Relaxed point defects in SeRb2 (Pnma)

Each is one defect in a periodic cell, named by the atoms that it adds and removes. Nearby atoms may have rearranged, and its site needn't be the most stable one. Unless it was free, the lattice is the bulk crystal's, which may come from another functional.

As in place of one Se atom (AsRb32Se15, charge +1), loosely relaxed in r2SCAN:
48
Lattice="-8.5703 0 10.3557 -8.5703 0 -10.3557 -8.5703 -10.553 0" pbc="T T T"
Rb -11.585 -3.919 -9.684
Rb -8.861 -1.391 -8.44
Rb -13.237 -6.162 -6.953
Se -19.219 -9.231 -6.439
Se -10.671 -3.895 -6.402
Rb -15.698 -9.234 -5.766
Rb -10.191 -6.67 -4.535
Rb -18.28 -6.605 -4.485
Rb -9.708 -1.308 -4.487
Se -14.935 -6.461 -3.916
Se -6.364 -1.454 -3.916
Rb -21.146 -9.234 -3.421
Rb -12.809 -9.232 -3.271
Rb -12.638 -3.775 -3.34
Rb -16.834 -9.233 -2.023
Rb -8.273 -4.128 -1.88
Rb -16.842 -3.786 -1.878
Se -19.222 -6.469 -1.335
Se -10.653 -1.441 -1.336
Se -10.669 -6.695 -1.169
Se -2.1 -1.222 -1.167
Rb -14.121 -6.551 -0.716
Rb -5.553 -1.365 -0.716
Rb -13.982 -1.143 -0.615
Rb -19.245 -9.232 0.573
Rb -11.76 -9.235 0.746
Rb -11.58 -3.998 0.669
Se -15.285 -9.234 1.095
Se -6.426 -4.022 1.176
Se -14.99 -3.893 1.177
Rb -17.354 -6.309 1.617
Rb -8.787 -1.604 1.618
As -22.316 -9.232 1.894
Rb -8.863 -6.528 1.918
Rb -13.068 -6.587 3.43
Rb -13.235 -1.749 3.403
Rb -4.497 -1.325 3.43
Se -20.436 -9.23 3.673
Se -10.67 -4.016 3.952
Rb -15.937 -9.235 4.339
Rb -15.883 -4.059 4.489
Rb -7.312 -3.854 4.489
Rb -10.19 -1.245 5.824
Se -15.136 -6.735 6.398
Se -6.565 -1.182 6.397
Rb -12.633 -4.136 7.016
Rb -16.943 -9.234 8.41
Rb -13.983 -6.769 9.742

As in place of one Se atom (AsRb32Se15, charge +3), relaxed in r2SCAN:
48
Lattice="-8.5703 0 10.3557 -8.5703 0 -10.3557 -8.5703 -10.553 0" pbc="T T T"
Rb -11.664 -3.941 -9.714
Rb -9.063 -1.462 -8.465
Rb -13.216 -6.061 -6.936
Se -19.182 -9.226 -6.446
Se -10.687 -3.91 -6.414
Rb -15.699 -9.227 -5.923
Rb -18.305 -6.573 -4.465
Rb -10.086 -6.625 -4.498
Rb -9.725 -1.33 -4.476
Se -14.93 -6.559 -3.987
Se -6.348 -1.349 -3.996
Rb -21.067 -9.233 -3.41
Rb -12.637 -3.852 -3.324
Rb -12.776 -9.227 -3.109
Rb -16.754 -9.235 -2.154
Rb -8.331 -4.186 -1.849
Rb -16.898 -3.729 -1.845
Se -19.227 -6.531 -1.289
Se -10.642 -1.404 -1.298
Se -10.796 -6.693 -1.202
Se -2.225 -1.236 -1.201
Rb -14.262 -6.502 -0.707
Rb -5.692 -1.416 -0.708
Rb -13.977 -1.102 -0.704
Rb -18.833 -9.249 0.603
Rb -11.656 -3.986 0.636
Rb -11.854 -9.239 0.765
Se -15.351 -9.236 1.084
Se -6.472 -4.176 1.16
Se -15.035 -3.742 1.157
Rb -17.33 -6.18 1.663
Rb -8.756 -1.74 1.661
As -21.925 -9.222 1.941
Rb -9.065 -6.458 1.892
Rb -13.206 -1.843 3.403
Rb -13.054 -6.572 3.483
Rb -4.476 -1.339 3.489
Se -20.387 -9.226 3.695
Se -10.686 -4 3.941
Rb -15.736 -9.233 4.372
Rb -15.892 -4.016 4.497
Rb -7.318 -3.89 4.503
Rb -10.092 -1.282 5.858
Se -15.121 -6.692 6.417
Se -6.553 -1.221 6.424
Rb -12.637 -4.052 7.034
Rb -17.059 -9.239 8.384
Rb -13.998 -6.809 9.645

As in place of one Se atom (AsRb32Se15, charge +2, atomic moments summing to 0.5 μB), relaxed in r2SCAN:
48
Lattice="-8.5703 0 10.3557 -8.5703 0 -10.3557 -8.5703 -10.553 0" pbc="T T T"
Rb -11.67 -3.967 -9.7
Rb -9.048 -1.49 -8.468
Rb -13.213 -6.069 -6.845
Se -19.182 -9.224 -6.475
Se -10.674 -3.881 -6.412
Rb -15.718 -9.177 -5.891
Rb -18.343 -6.585 -4.453
Rb -10.074 -6.596 -4.494
Rb -9.694 -1.307 -4.49
Se -6.325 -1.338 -4.022
Se -14.984 -6.505 -3.924
Rb -21.115 -9.225 -3.457
Rb -12.64 -3.81 -3.331
Rb -12.764 -9.188 -3.231
Rb -16.751 -9.216 -2.133
Rb -8.31 -4.172 -1.859
Rb -16.878 -3.787 -1.855
Se -19.282 -6.548 -1.292
Se -10.629 -1.477 -1.332
Se -10.745 -6.714 -1.187
Se -2.204 -1.264 -1.186
Rb -14.203 -6.521 -0.687
Rb -5.671 -1.4 -0.746
Rb -13.934 -1.101 -0.656
Rb -18.938 -9.303 0.537
Rb -11.642 -4.016 0.643
Rb -11.833 -9.259 0.739
Se -15.342 -9.246 1.091
Se -6.465 -4.133 1.175
Se -15.024 -3.778 1.165
Rb -17.376 -6.237 1.651
Rb -8.771 -1.719 1.659
Rb -9.026 -6.461 1.91
As -21.931 -9.161 2.035
Rb -13.151 -1.775 3.388
Rb -13.077 -6.601 3.459
Rb -4.501 -1.31 3.46
Se -20.186 -9.166 3.694
Se -10.692 -4.018 3.94
Rb -15.937 -9.233 4.353
Rb -15.863 -4.012 4.49
Rb -7.333 -3.868 4.511
Rb -10.131 -1.295 5.863
Se -15.12 -6.715 6.409
Se -6.561 -1.191 6.419
Rb -12.651 -4.082 7.037
Rb -17.048 -9.272 8.371
Rb -14.031 -6.833 9.719
